Relaxed surfaces of InAlTe2 (R3m)

Miller indices refer to the conventional cell with roughly a = 4.2 Å, c = 26.1 Å. A slab's termination, or an adsorbate's site, needn't be the most stable one. Unless it was free, the lattice is the bulk crystal's, which may come from another functional.

A (0001) slab (2 Al, 2 In and 4 Te atoms), relaxed in r2SCAN+rVV10 with the first 4 atoms held:
8
Lattice="4.1848 0 0 -2.0924 3.6241 0 0 0 28.4282" pbc="T T F"
Al 2.092 1.208 11.285
Te 0 0 12.493
Te 0 2.416 15.936
In 0 0 17.396
Te 0 0 7.181
In 2.092 1.208 8.63
Al 0 0 20.05
Te 0 2.416 21.267

A (11-20) slab (7 Al, 7 In and 14 Te atoms), relaxed in r2SCAN+rVV10:
28
Lattice="7.2482 0 0 2.4161 8.7657 0 0 0 26.8943" pbc="T T F"
Te 4.981 7.389 6.809
Te 2.427 3.986 7.175
In 2.823 8.739 7.659
Al 7.676 2.633 7.907
In 3.543 0.024 9.073
Al 3.509 2.7 9.191
Te 8.333 7.239 9.227
Te 5.914 3.965 9.336
Te 4.756 7.359 11.274
In 9.549 8.762 11.34
Al 7.148 2.67 11.38
Te 2.336 3.82 11.375
Al 3.529 2.621 13.447
Te 5.931 3.871 13.447
Te 8.375 7.288 13.447
In 5.938 8.737 13.447
Al 7.148 2.67 15.514
Te 2.336 3.82 15.519
Te 4.756 7.359 15.621
In 9.549 8.762 15.554
Te 5.914 3.965 17.559
Al 3.509 2.7 17.703
Te 8.333 7.239 17.668
In 3.543 0.024 17.821
Al 7.676 2.633 18.988
In 2.823 8.739 19.235
Te 2.427 3.986 19.719
Te 4.981 7.389 20.085

A (1 0 -1 10) slab (7 Al, 7 In and 14 Te atoms), relaxed in r2SCAN+rVV10 with the first 12 atoms held:
28
Lattice="4.1848 0 0 0 14.9255 0 0 0 29.29" pbc="T T F"
Te 0 3.515 11.427
Al 2.092 1.829 11.694
In 0 12.261 11.715
Te 2.092 6.448 13.555
Te 2.092 12.382 13.606
In 2.092 0.269 13.844
Al 0 4.762 13.823
Te 0 0.389 15.735
Te 0 9.382 15.684
In 0 3.202 15.972
Al 2.092 7.695 15.951
Te 2.092 3.323 17.863
In 0 8.481 7.096
Te 0 12.657 7.16
Al 2.092 10.976 7.619
Te 2.092 6.801 8.337
Te 2.092 0.601 9.303
Al 0 13.845 9.565
In 2.092 9.298 9.712
Te 0 9.382 11.565
Al 0 10.688 17.999
Te 2.092 12.322 17.963
In 2.092 6.165 18.158
Te 0 6.387 20.067
In 0 9.212 20.184
Al 2.092 12.485 20.715
Te 0 13.887 21.32
Te 2.092 10.078 21.879

A (10-17) slab (6 Al, 6 In and 12 Te atoms), relaxed in r2SCAN+rVV10 with the first 10 atoms held:
24
Lattice="4.1848 0 0 -2.0924 12.1797 0 0 0 29.2643" pbc="T T F"
Te 0 2.316 11.661
In 0 5.044 12.387
Al 2.092 9.472 13.151
Te 0 11.179 13.182
Te 2.092 4.832 14.27
In 2.092 7.56 14.995
Te 0 1.516 15.791
Al 0 11.988 15.759
Te 0 7.348 16.878
In 0 10.077 17.603
In 0.961 2.426 6.793
Te 3.045 0.741 7.838
Te -0.358 6.403 7.926
Al 1.704 4.745 8.081
In 2.139 2.744 9.838
Al -0.142 7.019 10.572
Te 1.968 8.723 10.572
Al -0.002 2.349 18.327
Te 2.09 3.965 18.585
Te 2.092 9.905 19.522
In -0.001 0.481 20.178
Al 2.091 3.584 21.317
Te 2.091 1 22.009
Te -0.002 4.846 22.176
